Relaxed surfaces of CdP4 (P21/c)

Miller indices refer to the conventional cell with roughly a = 5.2 Å, b = 5.1 Å, c = 7.6 Å, beta = 99.4°. A slab's termination, or an adsorbate's site, needn't be the most stable one. Unless it was free, the lattice is the bulk crystal's, which may come from another functional.

A (100) slab (6 Cd and 24 P atoms), relaxed in PBEsol:
30
Lattice="5.1181 0 0 0 7.5984 0 0 0 29.8569" pbc="T T F"
Cd 2.605 3.984 8.161
P 1.065 1.974 8.448
P 1.318 6.105 8.466
P 3.114 7.21 9.172
P 4.72 3.329 9.338
P 2.028 1.238 10.282
P 0.563 5.145 10.304
P 3.99 6.343 10.984
P 3.633 2.533 11.055
Cd 0.037 0.81 12.301
Cd 2.563 4.657 12.384
P 1.073 2.926 13.677
P 1.463 6.728 13.691
P 3.089 0.417 14.385
P 4.57 4.208 14.397
P 2.011 2.093 15.46
P 0.53 5.884 15.472
P 3.632 3.374 16.18
P 4.022 7.171 16.166
Cd 0.004 1.644 17.473
Cd 2.596 5.491 17.555
P 1.074 3.768 18.802
P 1.431 7.556 18.873
P 3.122 1.156 19.553
P 4.587 5.063 19.575
P 2.161 2.972 20.518
P 0.555 6.689 20.685
P 3.877 0.196 21.391
P 3.624 4.327 21.409
Cd 0.046 2.317 21.696

A (11-1) slab (8 Cd and 32 P atoms), relaxed in PBEsol:
40
Lattice="7.3147 0 0 2.8674 8.0095 0 0 0 26.7668" pbc="T T F"
P 3.246 5.699 7.078
P 6.925 5.705 7.206
P 8.784 4.642 7.438
P 2.85 0.755 7.743
Cd 5.028 4.282 8.424
Cd 3.195 7.95 8.371
P 7.304 7.427 8.499
P 3.283 2.289 9.194
P 6.97 2.366 9.185
P 1.5 3.535 9.372
P 6.946 6.937 10.641
P 5.142 5.726 10.686
P 3.314 6.912 10.758
P 6.518 1.919 11.297
Cd 8.795 5.224 11.589
Cd 3.775 1.301 11.657
P 0.917 0.618 12.008
P 7.046 3.581 12.625
P 3.464 3.69 12.682
P 5.296 4.88 12.769
P 8.773 6.976 13.998
P 0.422 0.156 14.085
P 4.155 0.265 14.141
P 2.969 3.228 14.759
Cd 7.426 2.545 15.11
Cd 5.273 6.631 15.178
P 4.683 1.927 15.47
P 3.44 4.944 16.009
P 7.123 4.919 16.125
P 8.927 6.13 16.081
P 2.386 0.311 17.394
P 4.231 1.48 17.582
P 0.603 1.557 17.573
P 6.764 4.428 18.268
Cd 9.04 7.574 18.343
Cd 3.558 3.905 18.395
P 8.351 3.091 19.024
P 5.285 7.213 19.329
P 7.144 6.151 19.561
P 3.508 6.157 19.689

A (121) slab (20 Cd and 80 P atoms), relaxed in PBEsol:
100
Lattice="9.9282 0 0 -3.799 18.7964 0 0 0 25.1309" pbc="T T F"
P 4.105 2.597 6.978
P -2.066 11.877 7.282
P -0.634 18.171 7.684
P 6.172 8.878 7.823
P -3.331 16.717 7.802
Cd 1.776 2.687 7.875
P 3.263 7.115 7.906
P 1.089 0.01 8.092
P -0.788 10.277 8.127
P 6.34 0.214 8.274
Cd 5.362 4.332 8.446
P 4.332 1.089 8.567
P 7.812 3.347 8.605
Cd -1.271 14 8.633
P 1.094 12.982 8.676
P 6.861 7.044 8.864
P 7.127 10.624 8.926
P 4.279 8.607 8.983
P -0.361 16.519 9.145
P 5.156 16.693 9.397
P 1.832 7.274 9.539
Cd -0.675 7.029 9.592
Cd 2.303 16.742 9.575
P 7.529 1.413 9.689
P 0.547 11.147 9.759
P 4.109 13.284 9.934
P 0.908 3.813 10.033
P 8.775 4.496 10.193
P 2.12 14.156 10.19
Cd 9.795 0.161 10.487
Cd 2.592 9.823 10.552
P 4.044 4.536 10.662
P 5.763 7.523 10.729
P -2.771 14.011 10.705
P 5.246 15.016 10.822
P 2.125 5.544 10.874
P -1.424 17.19 10.946
Cd 3.93 1.841 11.112
P 1.321 2.137 11.361
P 4.279 11.65 11.406
P 6.488 2.032 11.518
Cd 6.897 11.521 11.632
P -0.396 11.573 11.694
P 5.482 5.613 11.875
P -1.442 15.186 11.951
P -1.1 8.064 12.102
P 1.948 17.474 12.144
P 6.783 8.841 12.158
P -0.079 18.294 12.265
Cd 0.933 13.862 12.511
Cd 7.834 4.074 12.62
P 5.048 18.438 12.866
P 6.82 0.462 12.987
P 1.985 9.095 12.973
P -0.061 9.872 13.029
P 0.281 2.751 13.18
P 3.286 12.323 13.256
P -0.765 6.363 13.437
Cd 1.87 6.415 13.498
P 2.28 15.905 13.613
P 4.489 6.287 13.725
P -2.482 15.799 13.77
Cd 4.837 16.095 14.019
P 0.264 0.746 14.185
P 3.522 2.92 14.309
P 6.643 12.392 14.256
P 1.61 3.925 14.426
P 3.004 10.414 14.402
P 4.724 13.4 14.469
Cd 6.175 8.113 14.579
Cd -1.027 17.775 14.644
P 6.647 3.78 14.941
P -0.008 13.44 14.938
P -2.069 14.123 15.098
P 4.659 4.652 15.197
P 8.221 6.789 15.372
P 1.238 16.523 15.442
Cd -0.485 10.907 15.539
Cd 6.464 1.194 15.556
P 6.936 10.662 15.592
P 3.612 1.243 15.734
P 9.129 1.417 15.986
P 4.489 9.329 16.148
P 1.64 7.312 16.204
P 1.907 10.892 16.267
Cd 0.11 3.936 16.498
P 7.673 4.954 16.455
P 0.955 14.589 16.526
P 4.435 16.847 16.564
Cd 3.406 13.604 16.685
P 2.427 17.722 16.857
P -0.373 7.659 17.004
P -2.25 17.926 17.039
P 5.505 10.821 17.225
P 2.171 1.219 17.329
P 2.595 9.059 17.308
Cd -2.937 15.249 17.256
P 5.603 18.562 17.447
P 0.905 6.06 17.849
P 4.663 15.339 18.153

A (112) slab (20 Cd and 80 P atoms), relaxed in PBEsol with the first 30 atoms held:
100
Lattice="11.1316 0 0 1.3388 14.568 0 0 0 26.8117" pbc="T T F"
P 0.969 4.44 11.425
P 1.639 11.724 11.425
P 5.521 1.898 12.139
P 6.191 9.182 12.139
P 3.257 1.914 12.199
Cd 4.724 5.548 12.169
P 3.927 9.198 12.199
Cd 5.393 12.832 12.169
P 8.479 6.657 12.913
P 9.148 13.941 12.913
P 5.761 0.05 13.274
P 6.079 3.636 13.345
P 6.43 7.334 13.274
P 6.748 10.92 13.345
Cd 8.778 3.812 13.406
Cd 9.448 11.096 13.406
P 11.127 0.291 13.538
P 11.478 3.989 13.466
P 11.796 7.575 13.538
P 12.147 11.273 13.466
P 9.078 0.968 13.899
P 9.748 8.252 13.899
Cd 1.701 2.077 14.643
P 3.168 5.711 14.613
Cd 2.371 9.361 14.643
P 3.838 12.995 14.613
P 0.904 5.727 14.673
P 1.573 13.011 14.673
P 5.456 3.185 15.387
P 6.125 10.469 15.387
P 0.553 1.431 7.048
P 0.95 8.459 7.169
P 2.598 6.91 7.515
P 3.407 14.289 7.49
Cd 11.096 12.362 7.996
P 0.671 3.317 8.229
P 6.55 11.007 8.212
P 5.763 3.784 8.325
P 0.623 6.68 8.385
P 1.368 10.305 8.394
P 1.424 14.364 8.399
P 6.753 14.457 8.419
P 5.997 7.114 8.474
Cd 3.266 3.365 8.68
Cd 4.101 10.546 8.727
P 3.449 0.709 8.947
P 4.025 7.918 8.958
P 8.454 5.374 9.58
P 6.886 12.609 9.644
Cd 6.767 1.796 9.748
Cd 7.401 9.05 9.738
P 9.151 12.603 9.723
P 6.196 5.336 9.775
P 10.96 2.89 10.249
P 11.619 10.051 10.422
P 8.86 3.489 10.653
P 9.509 10.683 10.728
P 9.003 7.111 10.826
P 9.723 14.419 10.841
P 2.723 0.213 10.94
Cd 11.153 0.247 10.949
Cd 11.748 7.238 10.923
P 3.332 7.492 10.972
P 3.029 3.827 11.197
P 3.7 11.107 11.192
P 3.394 3.802 15.62
P 4.066 11.082 15.615
P 3.763 7.417 15.84
P 3.033 0.128 15.872
Cd 5.735 0.093 15.863
Cd 6.478 7.671 15.888
P 8.504 0.49 15.971
P 9.223 7.798 15.986
P 8.717 4.226 16.083
P 9.366 11.42 16.159
P 6.607 4.858 16.39
P 7.266 12.019 16.563
P 0.898 9.573 17.037
P 9.076 2.306 17.089
Cd 10.826 5.859 17.074
Cd 11.459 13.112 17.064
P 11.34 2.3 17.167
P 9.772 9.535 17.232
P 3.07 6.991 17.853
P 3.646 14.2 17.865
Cd 2.994 4.363 18.085
Cd 3.828 11.544 18.132
P 1.098 7.795 18.338
P 0.342 0.452 18.392
P 5.67 0.545 18.412
P 5.726 4.604 18.418
P 6.471 8.229 18.426
P 1.331 11.124 18.487
P 0.545 3.901 18.599
P 6.424 11.592 18.583
Cd 7.13 2.547 18.816
P 3.688 0.619 19.322
P 4.497 7.999 19.296
P 6.145 6.45 19.642
P 6.541 13.478 19.764

A (111) slab (8 Cd and 32 P atoms), relaxed in PBEsol:
40
Lattice="7.3147 0 0 2.7149 8.7499 0 0 0 25.179" pbc="T T F"
P 3.07 4.402 7.165
P 6.907 4.407 7.189
P 0.688 1.134 7.312
P 8.551 7.259 7.495
Cd 3.127 1.934 8.031
P 6.446 2.491 8.145
Cd 4.925 5.978 8.145
P 8.693 5.14 8.28
P 6.702 8.015 8.467
P 3.052 8.063 8.462
P 6.888 2.566 10.304
P 3.264 2.626 10.513
P 7.182 8.116 10.616
P 4.955 5.448 10.775
Cd 7.262 0.009 10.938
Cd 8.636 4.455 10.928
P 2.781 0.674 11.34
P 5.149 3.283 11.414
P 3.157 6.217 11.718
P 6.788 6.237 11.668
P 6.975 0.631 13.511
P 3.291 0.65 13.461
P 1.299 3.585 13.765
P 3.668 6.193 13.839
Cd 6.502 6.858 14.241
Cd 5.127 2.412 14.251
P 1.493 1.42 14.404
P 9.296 7.501 14.563
P 3.184 4.241 14.666
P 6.876 4.301 14.875
P 2.461 7.603 16.712
P 6.111 7.554 16.717
P 5.071 1.728 16.899
Cd 1.523 0.89 17.034
P 7.317 4.376 17.034
Cd 3.321 4.933 17.148
P 7.927 8.359 17.684
P 5.761 5.733 17.867
P 3.379 2.465 18.014
P 6.857 2.46 17.99

A (12-2) slab (12 Cd and 48 P atoms), relaxed in PBEsol:
60
Lattice="9.1614 0 0 4.2424 10.8369 0 0 0 26.14" pbc="T T F"
P 7.578 5.806 7.272
P 8.463 2.349 7.618
P 2.874 1.725 7.778
P 7.402 7.755 8.12
P 9.278 8.846 8.181
Cd 9.806 4.996 8.343
P 0.874 1.207 8.387
Cd 5.505 4.822 8.509
P 3.004 3.759 8.584
P 3.446 8.162 8.612
P 7.051 1.343 9.02
P 10.609 7.431 9.198
Cd 4.283 0.183 9.432
P 4.561 6.801 9.878
Cd 13.061 10.331 9.985
P 6.835 3.222 10.124
P 6.56 7.602 10.207
P 8.741 4.19 10.561
P 6.422 9.713 10.702
P 2.859 3.595 10.809
P 10.044 2.562 11.156
P 10.376 7.251 11.388
P 4.052 1.879 11.496
P 10.245 9.335 12.021
P 5.977 2.752 12.127
Cd 7.978 6.143 12.108
Cd 3.401 6.059 12.203
P 12.253 10.102 12.398
P 5.688 4.843 12.778
P 6.294 9.667 12.875
P 4.359 8.535 13.265
P 9.883 2.522 13.362
P 7.561 8.1 13.742
Cd 3.009 1.306 13.937
Cd 7.593 1.222 14.032
P 9.595 4.613 14.014
P 9.568 8.867 14.119
P 2.358 5.486 14.644
P 5.196 0.114 14.752
P 5.528 4.803 14.984
P 3.551 3.77 15.331
P 4.23 8.489 15.438
P 6.83 3.175 15.579
P 13.254 10.6 15.933
P 8.736 4.143 16.016
Cd 6.753 7.871 16.155
P 1.85 0.564 16.262
Cd 11.289 7.182 16.708
P 9.204 10.771 16.942
P 8.52 6.022 17.12
P 7.206 10.04 17.528
Cd 10.067 2.543 17.631
P 3.406 3.606 17.556
Cd 5.765 2.369 17.797
P 5.536 6.158 17.753
P 10.536 9.356 17.959
P 12.411 10.447 18.02
P 3.536 5.64 18.362
P 7.109 5.016 18.522
P 7.994 1.559 18.868

A (10-2) slab (8 Cd and 32 P atoms), relaxed in PBEsol:
40
Lattice="5.1181 0 0 0 11.901 0 0 0 25.8922" pbc="T T F"
P 1.03 4.044 7.096
P 1.529 9.995 7.096
P 1.939 2.075 7.312
P 0.62 8.025 7.312
Cd 0.19 0.092 8.15
Cd 2.369 6.043 8.15
P 4.551 4.073 8.607
P 3.126 10.024 8.607
P 3.615 2.056 8.676
P 4.062 8.006 8.676
P 0.498 3.875 10.595
P 1.414 5.854 10.557
P 2.061 9.825 10.595
P 1.145 11.804 10.557
Cd 2.644 1.898 11.264
Cd 5.033 7.849 11.264
P 3.084 5.863 11.955
P 4.593 11.813 11.955
P 4.046 3.902 12.119
P 3.631 9.852 12.119
P 1.487 1.778 13.774
P 1.072 7.729 13.774
P 2.034 5.768 13.938
P 0.525 11.718 13.938
Cd 0.085 3.782 14.628
Cd 2.474 9.732 14.628
P 3.057 1.805 15.297
P 3.704 5.777 15.335
P 4.62 7.756 15.297
P 3.973 11.727 15.335
P 1.056 3.624 17.216
P 1.503 9.575 17.216
P 1.992 1.607 17.285
P 0.567 7.557 17.285
Cd 2.749 5.588 17.742
Cd 4.928 11.538 17.742
P 4.498 3.605 18.58
P 3.179 9.555 18.58
P 3.589 1.636 18.796
P 4.088 7.586 18.796

A (120) slab (10 Cd and 40 P atoms), relaxed in PBEsol:
50
Lattice="7.5984 0 0 1.6677 11.5176 0 0 0 25.3501" pbc="T T F"
P 0.771 1.256 7.181
P 6.523 8.318 7.322
P 3.174 8.975 7.642
Cd 6.12 10.707 8.122
Cd 0.831 3.522 8.289
P 4.692 7.739 8.343
P 6.482 0.784 8.363
P 5.164 2.583 8.458
P 2.194 0.438 8.743
P 7.801 7.313 8.904
P 1.866 8.769 9.392
P 6.316 4.02 9.656
P 3.531 1.886 9.877
P 2.709 3.943 9.94
Cd 9.204 11.437 10.507
Cd 4.634 5.795 10.646
P 6.701 7.473 10.802
P 5.863 9.486 10.769
P 2.811 7.625 11.043
P 7.225 2.793 11.24
P 1.36 4.174 11.682
P 7.111 10.787 12.005
P 4.127 8.989 12.135
P 3.311 10.998 12.343
Cd 3.799 1.137 12.675
Cd 8.432 6.896 12.675
P 5.955 2.794 13.007
P 5.14 4.803 13.215
P 2.155 3.005 13.346
P 7.906 9.618 13.668
P 2.042 10.999 14.111
P 6.455 6.167 14.307
P 2.565 6.319 14.548
P 3.403 4.305 14.581
Cd 4.632 7.997 14.704
Cd 7.66 2.355 14.843
P 6.557 9.849 15.41
P 4.067 0.388 15.473
P 2.95 9.772 15.694
P 7.4 5.023 15.958
P 1.465 6.479 16.446
P 5.404 1.836 16.607
P 4.102 11.209 16.892
P 1.116 1.49 16.988
P 4.574 6.053 17.007
Cd 8.435 10.27 17.061
Cd 3.146 3.085 17.228
P 6.092 4.817 17.708
P 2.743 5.474 18.028
P 6.828 1.018 18.169

A (10-3) slab (10 Cd and 40 P atoms), relaxed in PBEsol with the first 17 atoms held:
50
Lattice="5.1181 0 0 0 16.2946 0 0 0 26.8871" pbc="T T F"
P 3.1 0.305 11.277
P 0.541 10.276 12.001
P 3.639 4.177 12.242
Cd 2.559 8.204 12.241
P 1.479 12.232 12.239
P 4.577 6.133 12.48
P 2.018 16.104 13.204
P 1.08 1.765 13.442
P 4.038 10.005 13.445
Cd 0 14.032 13.444
P 3.1 11.96 13.683
P 0.541 5.637 14.407
Cd 2.559 3.565 14.646
P 1.479 7.593 14.645
P 3.639 15.832 14.648
P 4.577 1.493 14.886
P 2.018 11.465 15.61
P 0.404 3.615 6.863
P 1.556 5.443 7.27
Cd 2.054 2.049 7.956
P 4.183 3.244 8.596
P 1.17 11.208 8.654
Cd 0.002 6.779 8.804
P 3.068 5.109 8.851
P 1.807 9.202 8.908
P 0.355 15.005 9.302
P 3.752 8.939 9.656
P 1.428 0.505 9.853
Cd 2.197 13.246 9.964
P 4.603 10.93 10.079
P 2.055 4.467 10.766
Cd 5.042 2.312 11.019
P 4.084 14.653 10.986
P 1.122 6.408 11.099
P 4.011 5.357 15.783
Cd 0.085 9.492 15.893
P 1.068 13.438 15.994
P 3.058 7.275 16.141
P 0.497 0.925 16.823
Cd 2.583 15.388 16.956
P 1.531 2.858 17.118
P 3.591 11.187 17.103
P 4.443 13.183 17.204
P 1.95 6.545 17.996
Cd 4.85 4.435 18.062
P 4.089 0.629 18.384
P 1.135 8.567 18.362
P 3.058 2.538 18.646
P 4.253 8.3 18.914
P 3.657 6.315 19.413

A (10-3) slab (10 Cd and 40 P atoms), relaxed in PBEsol with the first 17 atoms held:
50
Lattice="5.1181 0 0 0 16.2946 0 0 0 26.8871" pbc="T T F"
P 3.1 0.305 11.277
P 0.541 10.276 12.001
P 3.639 4.177 12.242
Cd 2.559 8.204 12.241
P 1.479 12.232 12.239
P 4.577 6.133 12.48
P 2.018 16.104 13.204
P 1.08 1.765 13.442
P 4.038 10.005 13.445
Cd 0 14.032 13.444
P 3.1 11.96 13.683
P 0.541 5.637 14.407
Cd 2.559 3.565 14.646
P 1.479 7.593 14.645
P 3.639 15.832 14.648
P 4.577 1.493 14.886
P 2.018 11.465 15.61
P 0.396 3.609 6.869
P 1.549 5.435 7.276
Cd 2.047 2.043 7.962
P 4.175 3.241 8.601
P 1.162 11.198 8.65
Cd 0.003 6.789 8.802
P 3.065 5.11 8.854
P 1.808 9.191 8.896
P 0.354 14.998 9.304
P 3.747 8.934 9.665
P 1.427 0.498 9.857
Cd 2.197 13.23 9.958
P 4.6 10.926 10.08
P 2.051 4.466 10.771
Cd 5.042 2.31 11.015
P 4.08 14.65 10.986
P 1.121 6.408 11.098
P 4.006 5.357 15.778
Cd 0.088 9.522 15.884
P 1.05 13.433 15.967
P 3.058 7.278 16.141
P 0.523 0.878 16.804
Cd 2.682 15.241 16.971
P 1.538 2.826 17.116
P 3.575 11.173 17.116
P 4.494 13.143 17.29
Cd 4.909 4.483 18.043
P 1.954 6.538 17.994
P 4.112 0.603 18.362
P 1.123 8.552 18.364
P 3.12 2.535 18.569
P 4.249 8.286 18.936
P 3.651 6.294 19.42

A (011) slab (12 Cd and 48 P atoms), relaxed in PBEsol with the first 26 atoms held:
60
Lattice="5.2259 0 0 -2.4248 18.1616 0 0 0 27.0631" pbc="T T F"
P 0.438 6.941 11.418
P -0.775 16.022 11.418
Cd 0 0 11.57
Cd -0.606 4.54 11.57
Cd -1.212 9.081 11.57
Cd -1.819 13.621 11.57
P 3.576 2.139 11.722
P 2.363 11.22 11.722
P 2.064 7.331 12.819
P 0.852 16.412 12.819
P 2.97 5.462 13.506
P 1.757 14.543 13.506
P 2.67 2.181 13.713
P 1.343 4.015 13.654
P 1.458 11.262 13.713
P 0.131 13.096 13.654
P 1.044 0.734 13.861
P -0.169 9.815 13.861
P 0.737 7.946 14.548
P -0.475 17.027 14.548
P 0.438 4.057 15.645
P -0.775 13.138 15.645
Cd 4.62 1.656 15.797
Cd 4.014 6.196 15.797
Cd 3.407 10.737 15.797
Cd 2.801 15.277 15.797
P 1.42 0.699 6.995
P 3.369 4.737 7.329
P 2.119 14.286 7.279
Cd -1.838 16.509 7.638
Cd -0.261 2.615 7.726
Cd -0.549 6.756 7.985
Cd 3.244 12.131 8.02
P 1.766 10.063 8.419
P 2.92 1.075 8.494
P 3.014 8.45 9.233
P 1.599 17.518 9.275
P 2.744 4.928 9.417
P 1.477 14.207 9.354
P 0.092 15.975 9.438
P 1.514 6.861 9.488
P -0.112 12.693 9.646
P 1.028 3.607 9.754
P 0.764 10.801 10.287
P 1.893 1.73 10.4
P 2.343 8.335 15.964
P 1.125 17.351 16.011
P 2.088 4.627 16.969
P 0.911 13.506 16.951
P 2.847 2.717 17.689
P 0.096 10.229 17.77
P 1.67 11.618 17.799
P 1.339 8.4 17.951
P -0.297 6.925 18.119
P 0.313 17.03 18.071
P -1.56 15.917 18.165
P 1.041 1.852 18.563
P 0.938 5.226 18.746
P 0.248 14.836 18.688
P -0.333 3.434 19.14

A (12-3) slab (12 Cd and 48 P atoms), relaxed in PBEsol with the first 25 atoms held:
60
Lattice="9.9282 0 0 -1.5868 11.529 0 0 0 25.2893" pbc="T T F"
P 8.935 4.316 10.696
P 0.35 6.042 10.754
Cd 8.659 0.412 10.892
P 5.453 6.311 11.029
P 6.796 8.037 11.088
P 2.331 5.256 11.223
P 0.546 9.647 11.633
Cd 3.164 9.717 11.768
P 5.782 9.788 11.904
P 5.585 2.65 12.313
P -0.468 11.398 12.448
P 2.462 1.595 12.507
Cd -0.744 7.494 12.645
P 7.565 1.864 12.782
P 8.909 3.59 12.841
P 4.443 0.809 12.976
P 2.659 5.2 13.385
Cd 5.277 5.27 13.521
P 7.895 5.341 13.657
P 6.11 9.732 14.066
P 1.645 6.951 14.201
P 2.988 8.677 14.26
Cd 1.369 3.047 14.397
P 8.091 8.946 14.535
P -0.494 10.672 14.594
P 7.375 3.607 7.154
P 7.091 1.457 7.404
P 9.143 2.404 7.619
P 8.029 7.072 7.891
Cd 4.589 8.948 8.337
P 3.084 6.942 8.366
P 3.008 0.039 8.564
Cd 0.548 7.463 8.553
P 7.08 8.687 8.913
P 8.147 10.594 8.88
Cd 6.837 5.06 9.222
P 3.344 10.941 9.351
P 6.336 1.082 9.489
P 0.219 9.938 9.465
P -0.067 2.567 9.739
Cd 2.586 2.232 9.997
P 5.249 2.847 10.14
P 3.42 7.092 10.513
P 4.992 7.845 14.744
P 4.765 0.714 15.161
Cd 7.438 1.224 15.274
P 0.169 0.894 15.56
P 3.728 2.517 15.822
P 8.247 5.004 15.814
P 5.131 4.288 15.977
Cd 1.612 9.972 16.036
P 0.335 4.432 16.398
P 1.388 6.336 16.359
P 6.979 3.434 16.658
Cd 7.769 7.43 16.662
P 5.22 7.229 16.753
P 0.294 7.925 17.234
P 0.921 1.069 17.672
P 2.96 2.053 17.886
P 1.124 11.42 18.104

A (20-3) slab (12 Cd and 48 P atoms), relaxed in PBEsol:
60
Lattice="5.1181 0 0 0 20.0176 0 0 0 26.0986" pbc="T T F"
P 1.118 3.827 7.09
P 2.245 1.973 7.335
P 2.263 9.048 7.8
Cd 2.73 5.565 8.02
P 3.91 7.876 8.085
P 1.317 18.057 8.149
Cd 0.501 0.546 8.61
P 4.716 4.014 8.671
P 3.656 2.133 9.039
P 1.032 12.114 8.958
P 0.746 16.277 9.119
P 3.097 18.266 9.46
P 1.956 10.254 9.619
P 3.881 16.242 9.787
Cd 2.566 13.96 9.934
P 1.497 6.213 10.238
Cd 5.061 8.321 10.423
P 4.602 12.324 10.511
P 0.565 4.298 10.691
P 3.638 10.43 11.005
P 1.155 0.287 11.112
Cd 2.656 2.443 11.5
P 2.048 18.364 11.475
P 3.131 6.488 11.657
P 4.067 4.568 12.141
P 1.366 14.484 12.167
P 4.595 0.526 12.485
P 0.477 12.523 12.529
Cd 0.009 16.642 12.626
P 3.606 18.649 12.988
P 1.047 8.597 13.111
Cd 2.568 10.604 13.472
P 2.035 6.702 13.614
P 3.036 14.723 13.57
P 3.925 12.762 13.932
P 1.508 2.661 13.958
P 0.572 0.74 14.441
Cd 0.097 4.785 14.599
P 4.607 8.882 14.623
P 3.714 6.942 14.987
P 1.079 16.817 15.094
P 3.124 2.93 15.408
P 2.043 14.922 15.587
Cd 2.502 18.925 15.675
P 4.056 1.016 15.861
Cd 0.007 13.286 16.165
P 1.322 11.005 16.311
P 4.515 16.992 16.479
P 0.538 8.98 16.639
P 3.305 10.969 16.979
P 1.097 5.095 17.06
P 3.591 15.132 17.14
P 2.157 3.214 17.428
Cd 3.06 6.683 17.489
P 3.877 9.189 17.95
P 1.351 19.37 18.013
Cd 0.171 1.664 18.078
P 4.822 18.198 18.298
P 4.804 5.256 18.763
P 3.677 3.401 19.009

A (10-4) slab (12 Cd and 48 P atoms), relaxed in PBEsol with the first 26 atoms held:
60
Lattice="5.1181 0 0 0 21.0716 0 0 0 25.5442" pbc="T T F"
Cd 2.559 0.769 10.912
P 0.541 2.854 10.911
P 3.1 9.219 10.913
Cd 0 11.304 10.912
P 2.018 13.39 10.911
P 4.577 19.755 10.913
P 1.479 4.77 11.37
P 1.08 15.306 11.37
P 4.038 2.42 12.314
P 3.639 12.955 12.314
P 3.1 4.335 12.773
Cd 0 6.421 12.772
P 2.018 8.506 12.771
P 4.577 14.871 12.773
Cd 2.559 16.957 12.772
P 0.541 19.042 12.771
P 1.08 10.422 13.231
P 1.479 20.958 13.231
P 3.639 8.072 14.174
P 4.038 18.608 14.174
Cd 0 1.537 14.632
P 2.018 3.623 14.631
P 4.577 9.987 14.634
Cd 2.559 12.073 14.632
P 0.541 14.159 14.631
P 3.1 20.523 14.634
P 2.203 2.384 6.885
P 1.039 4.149 7.48
P 1.385 14.657 7.707
Cd 0.536 0.72 7.79
P 0.754 12.637 7.946
P 3.89 12.305 8.523
P 3.53 1.833 8.578
P 2.216 18.378 8.783
P 4.66 3.651 9.034
Cd 2.609 5.322 9.115
P 3.082 14.275 9.097
Cd 0.361 16.547 9.189
P 0.786 7.653 9.456
P 1.479 9.672 9.484
P 1.147 20.093 9.54
P 4.002 7.302 10.292
P 3.616 17.841 10.407
P 1.057 5.537 15.137
P 1.443 16.076 15.253
P 3.706 3.284 16.004
P 4.038 13.705 16.061
P 3.345 15.724 16.089
Cd 2.92 6.831 16.355
P 0.523 9.102 16.447
Cd 0.05 18.056 16.429
P 2.101 19.727 16.51
P 4.775 4.999 16.761
P 0.971 0.473 16.966
P 1.331 11.072 17.021
P 3.313 10.741 17.598
Cd 3.095 1.586 17.755
P 3.944 8.72 17.837
P 3.598 19.229 18.064
P 4.762 20.993 18.659

A (012) slab (16 Cd and 64 P atoms), relaxed in PBEsol:
80
Lattice="10.4518 0 0 -1.2124 12.6903 0 0 0 26.4809" pbc="T T F"
P 1.776 2.563 7.647
Cd 0.744 0.376 8.112
P 5.911 1.478 8.05
P 7.087 5.997 8.081
P 6.307 7.98 8.069
P 1.269 8.492 8.072
P 1.829 6.477 8.284
P 2.933 9.789 8.337
P 7.868 9.345 8.456
Cd 0.261 4.3 8.804
Cd 5.33 4.06 8.861
P 6.469 11.005 8.873
P 1.653 11.519 8.912
P 7.786 1.753 9.18
P 7.852 12.629 9.342
P 4.331 0.552 9.39
P 3.093 2.385 9.378
P 8.815 5.979 9.42
P 3.616 6.122 9.47
Cd -0.663 8.462 10.121
Cd 4.474 8.426 10.248
P 0.56 10.888 10.751
P 5.575 10.673 10.863
P 1.873 2.078 11.239
P 6.317 4.038 11.222
P 7.077 2.003 11.3
P 1.056 4.092 11.258
P 8.004 5.416 11.418
P 2.734 5.497 11.431
Cd 9.141 12.635 11.704
Cd 5.25 0.01 11.808
P 1.373 7.231 11.939
P 6.643 7.18 11.896
P 8.215 8.661 12.261
P 7.231 10.616 12.282
P 2.074 10.657 12.33
P 2.966 8.659 12.372
P 3.547 1.928 12.645
P 8.766 1.904 12.659
Cd 4.643 4.283 13.225
Cd 9.822 4.279 13.256
P 0.467 6.634 13.836
P 5.699 6.658 13.821
P -0.165 12.594 14.108
P 0.727 10.596 14.151
P 6.021 10.636 14.199
P 5.038 12.591 14.22
P 2.64 1.331 14.542
P 7.823 1.383 14.585
Cd 9.215 8.552 14.673
Cd 4.112 8.618 14.777
P 1.279 3.065 15.05
P 6.461 3.146 15.063
P 2.958 4.47 15.223
P 2.141 6.485 15.242
P 7.388 6.559 15.181
P 8.148 4.524 15.259
P 7.678 10.579 15.618
P 2.241 10.364 15.73
Cd 9.991 0.136 16.233
Cd 4.677 0.1 16.36
P 0.398 2.44 17.011
P 5.651 2.583 17.061
P 0.921 6.177 17.103
P -0.318 8.01 17.091
P 5.401 8.624 17.139
P 6.679 6.809 17.301
Cd 9.136 4.502 17.62
P 1.148 9.734 17.569
P 6.784 10.247 17.608
Cd 3.753 4.262 17.677
P 5.385 11.907 18.025
P -0.131 11.464 18.144
P 2.185 2.085 18.197
P 2.745 0.07 18.409
P 8.158 0.582 18.412
P 7.378 2.565 18.4
P 8.554 7.084 18.43
Cd 3.27 8.186 18.369
P 2.238 5.999 18.834

A (11-2) slab (8 Cd and 32 P atoms), relaxed in PBEsol with the first 11 atoms held:
40
Lattice="7.3147 0 0 -0.7137 9.9025 0 0 0 25.6749" pbc="T T F"
Cd 5.244 8.532 11.459
P 2.957 5.285 12.301
P 1.682 8.526 12.588
P 0.441 2.17 12.73
P 4.157 2.241 12.743
Cd 0.153 4.774 12.844
P 3.463 7.307 12.945
P -0.136 7.378 12.959
P 5.938 1.023 13.101
P 4.663 4.264 13.387
Cd 2.376 1.017 14.229
P 3.312 7.5 7.165
Cd 6.058 0.678 7.312
P 6.783 3.036 7.336
P 3.01 9.609 7.62
P 5.33 6.969 7.869
P -0.477 8.554 7.92
Cd 1.634 6.523 8.868
P 6.605 3.082 9.412
P 3.366 9.849 9.778
P 5.291 6.23 9.972
P -0.303 9.659 9.955
Cd 4.029 2.484 10.185
P 3.485 5.019 10.151
P -0.164 5.071 10.169
P 1.612 8.699 10.395
P 0.9 1.893 10.571
P 6.736 7.623 15.112
P 6.12 0.86 15.337
P 4.163 4.658 15.488
Cd 3.23 7.197 15.533
P 0.649 4.571 15.556
P 2.459 3.343 15.77
P -0.11 9.643 15.829
P 3.506 9.809 15.842
P 0.895 6.57 16.434
Cd 6.065 3.201 16.531
P 3.627 0.611 17.885
P 2.586 2.632 17.909
P 4.681 2.424 18.526
